Relaxed structures from a DFT study of one Sn atom on free-standing pristine monolayer 1T-ZrS2

They can include metastable forms and reference structures, such as a clean host or a free molecule. Learned potentials proposed many of the starting structures, and made any amorphous part.

A slab (S32SnZr16), relaxed in r2SCAN+rVV10:
49
Lattice="14.7135 0 0 -7.3568 12.7423 0 0 0 17" pbc="T T F"
S 8.276 8.938 6.223
S -4.524 12.259 6.216
S 6.362 12.259 6.221
S 0.917 2.646 6.366
S 4.649 2.671 6.359
S 8.276 2.656 6.437
S 11.9 2.671 6.365
S -0.938 5.832 6.366
S 2.773 5.832 6.365
S 6.453 5.79 6.358
S 10.099 5.789 6.361
S -2.771 9.032 6.368
S 0.918 9.047 6.364
S 4.608 9.033 6.371
S -0.885 12.253 6.356
S 2.721 12.256 6.358
Zr 8.274 11.149 7.367
Zr 2.825 1.633 7.733
Zr 13.723 1.634 7.737
Zr 6.433 7.879 7.737
Zr 10.114 7.882 7.736
Zr -2.691 11.192 7.733
Zr 4.521 11.194 7.736
Zr 0.918 4.786 7.788
Zr -0.917 7.964 7.789
Zr 2.752 7.963 7.79
Zr 6.455 1.606 7.884
Zr 10.091 1.605 7.892
Zr -2.756 4.781 7.856
Zr 4.59 4.779 7.853
Zr 8.273 4.753 7.888
Zr 0.915 11.146 7.852
S 0.919 0.432 9.153
S 4.552 0.506 9.239
S 11.995 0.506 9.243
S -2.787 6.934 9.25
S 0.918 6.904 9.237
S 4.622 6.933 9.249
S 8.274 6.952 9.242
S -4.688 10.139 9.154
S 6.525 10.141 9.152
S 8.272 0.517 9.329
S -0.909 3.678 9.252
S 2.745 3.679 9.251
S 6.422 3.722 9.33
S 10.125 3.724 9.332
S -0.961 10.097 9.251
S 2.795 10.096 9.25
Sn 8.273 11.149 10.784

A slab (S32SnZr16), relaxed in r2SCAN+rVV10:
49
Lattice="14.7135 0 0 -7.3568 12.7423 0 0 0 17" pbc="T T F"
S 0.956 2.664 6.275
S 4.634 2.675 6.343
S 8.236 2.676 6.343
S 11.915 2.664 6.275
S -0.921 5.837 6.31
S 2.782 5.824 6.35
S 6.436 5.797 6.34
S -2.765 9.028 6.311
S 0.92 9.028 6.309
S 4.607 8.989 6.273
S 8.264 8.989 6.275
S -4.573 12.24 6.274
S 2.73 12.242 6.273
S 6.436 12.213 6.262
S 10.085 5.826 6.351
S -0.923 12.244 6.35
Zr -0.921 1.658 7.598
Zr -6.385 11.119 7.596
Zr 4.542 11.12 7.595
Zr 2.843 1.644 7.723
Zr 10.025 1.644 7.723
Zr 6.435 7.862 7.722
Zr -2.764 4.795 7.757
Zr 0.92 4.796 7.762
Zr -4.588 7.956 7.761
Zr -0.922 7.965 7.752
Zr 2.745 7.956 7.758
Zr -2.746 11.146 7.759
Zr 0.902 11.144 7.756
Zr 6.435 1.585 7.858
Zr 4.586 4.784 7.852
Zr 8.283 4.784 7.856
S 0.876 0.507 9.198
S 4.562 0.523 9.241
S 8.309 0.522 9.239
S 11.995 0.507 9.197
S -0.922 3.668 9.166
S 2.734 3.693 9.241
S 10.139 3.692 9.24
S -2.761 6.902 9.215
S 0.92 6.904 9.215
S 4.605 6.937 9.238
S 8.264 6.937 9.24
S -4.643 10.114 9.166
S -0.921 10.091 9.215
S 2.8 10.114 9.163
S 6.434 10.137 9.196
S 6.434 3.718 9.28
Sn 6.435 12.211 10.738

A slab (S32SnZr16), relaxed in r2SCAN+rVV10:
49
Lattice="14.7135 0 0 -7.3568 12.7423 0 0 0 17" pbc="T T F"
S 0.845 2.686 6.272
S 4.596 2.686 6.274
S 8.276 2.699 6.34
S 11.876 2.7 6.341
S -0.986 5.847 6.35
S 6.425 5.847 6.349
S 10.077 5.818 6.34
S 2.72 5.858 6.309
S -2.808 9.011 6.274
S 4.563 9.05 6.309
S 8.248 9.011 6.275
S 0.877 9.05 6.31
S -4.637 12.234 6.263
S -0.932 12.261 6.274
S 2.72 12.266 6.349
S 6.373 12.26 6.272
Zr 2.719 1.679 7.598
Zr -2.746 11.141 7.6
Zr 8.183 11.141 7.598
Zr 6.485 1.667 7.72
Zr 13.667 1.666 7.716
Zr 10.075 7.886 7.72
Zr 2.719 7.987 7.75
Zr 0.878 4.818 7.758
Zr 4.561 4.817 7.759
Zr -0.948 7.978 7.759
Zr 6.385 7.976 7.76
Zr 0.893 11.167 7.758
Zr 4.543 11.165 7.757
Zr 10.075 1.605 7.855
Zr 8.228 4.806 7.856
Zr 11.924 4.808 7.856
S 0.92 0.53 9.196
S 4.518 0.53 9.199
S 8.203 0.546 9.238
S 11.951 0.546 9.236
S -0.935 3.712 9.237
S 2.719 3.69 9.165
S 6.372 3.714 9.24
S 0.879 6.924 9.214
S 4.559 6.924 9.214
S -2.808 6.959 9.238
S 8.246 6.959 9.24
S -1.002 10.135 9.166
S 2.719 10.112 9.214
S 6.44 10.136 9.165
S -4.638 10.158 9.199
S 10.076 3.739 9.278
Sn -4.639 12.236 10.737

A slab (S32SnZr16), relaxed in r2SCAN+rVV10:
49
Lattice="14.7135 0 0 -7.3568 12.7423 0 0 0 17" pbc="T T F"
S 4.595 8.937 6.224
S 2.68 12.256 6.217
S 6.511 12.256 6.218
S 11.954 2.644 6.363
S 0.973 2.669 6.361
S 4.595 2.657 6.439
S 8.219 2.668 6.354
S -0.902 5.832 6.363
S 2.772 5.79 6.366
S 6.418 5.789 6.36
S 10.096 5.831 6.358
S -2.76 9.046 6.361
S 0.929 9.031 6.37
S 8.264 9.031 6.365
S -4.561 12.254 6.358
S -0.959 12.252 6.357
Zr 4.595 11.151 7.366
Zr -0.85 1.636 7.733
Zr 10.041 1.636 7.729
Zr 2.756 7.883 7.744
Zr 6.435 7.883 7.737
Zr -6.368 11.191 7.73
Zr 0.845 11.191 7.733
Zr -2.761 4.785 7.781
Zr 8.278 4.783 7.847
Zr -4.595 7.963 7.782
Zr -0.927 7.963 7.787
Zr 2.777 1.607 7.892
Zr 6.414 1.607 7.887
Zr 0.913 4.783 7.857
Zr 4.595 4.754 7.894
Zr -2.761 11.147 7.85
S 11.951 0.43 9.149
S 0.873 0.505 9.24
S 8.32 0.507 9.237
S -0.936 3.679 9.249
S 10.126 3.679 9.243
S -2.762 6.902 9.231
S 8.248 6.932 9.247
S 4.598 6.954 9.247
S -4.64 10.096 9.246
S -0.882 10.097 9.248
S 2.845 10.142 9.155
S 6.347 10.141 9.151
S 4.596 0.517 9.33
S 2.745 3.724 9.335
S 6.449 3.724 9.33
S 0.942 6.933 9.255
Sn 4.599 11.154 10.783

A slab (S32SnZr16), relaxed in r2SCAN+rVV10:
49
Lattice="14.7135 0 0 -7.3568 12.7423 0 0 0 17" pbc="T T F"
S 0.853 3.076 6.01
S 6.073 12.381 6.277
S 11.397 2.961 6.366
S -1.058 6.07 6.633
S 2.974 5.868 6.792
Zr -1.097 2.033 6.901
S 0.951 9.065 6.874
S 2.74 12.166 6.851
S 8.075 2.706 7.006
S 9.893 6.034 6.994
S 4.78 8.951 6.983
S 6.422 5.864 7.133
S -2.896 9.182 7.204
S -1.072 12.153 7.21
S 4.385 2.372 7.397
S 8.317 9.309 7.646
Zr 0.872 4.824 7.781
S -4.852 12.17 7.926
Zr 11.868 4.838 8.088
Zr 10.108 1.576 8.17
Zr 4.832 11.24 8.173
Zr -0.87 7.964 8.288
Zr 2.789 8.013 8.325
Zr 4.505 4.715 8.443
Zr 0.994 11.15 8.388
Zr 6.485 1.575 8.554
Zr 8.21 4.756 8.57
Zr 6.402 7.914 8.664
Zr 10.157 7.864 8.66
Sn -0.049 0.323 8.813
Zr -2.656 11.036 8.878
S -0.916 3.536 9.023
Zr 2.98 1.408 9.385
S 12.062 0.691 9.475
S 0.916 6.781 9.559
S 10.243 3.687 9.676
S 2.43 3.838 9.72
S 2.87 10.115 9.696
S 8.448 0.533 9.809
S -2.596 6.715 9.78
Zr 8.483 10.712 9.76
S 4.452 6.834 9.922
S 6.385 3.727 9.974
S -0.687 9.951 9.96
S 8.268 6.81 10.08
S 6.139 9.986 10.185
S 4.953 0.443 10.394
S -4.133 9.68 10.523
S 1.348 0.272 10.99
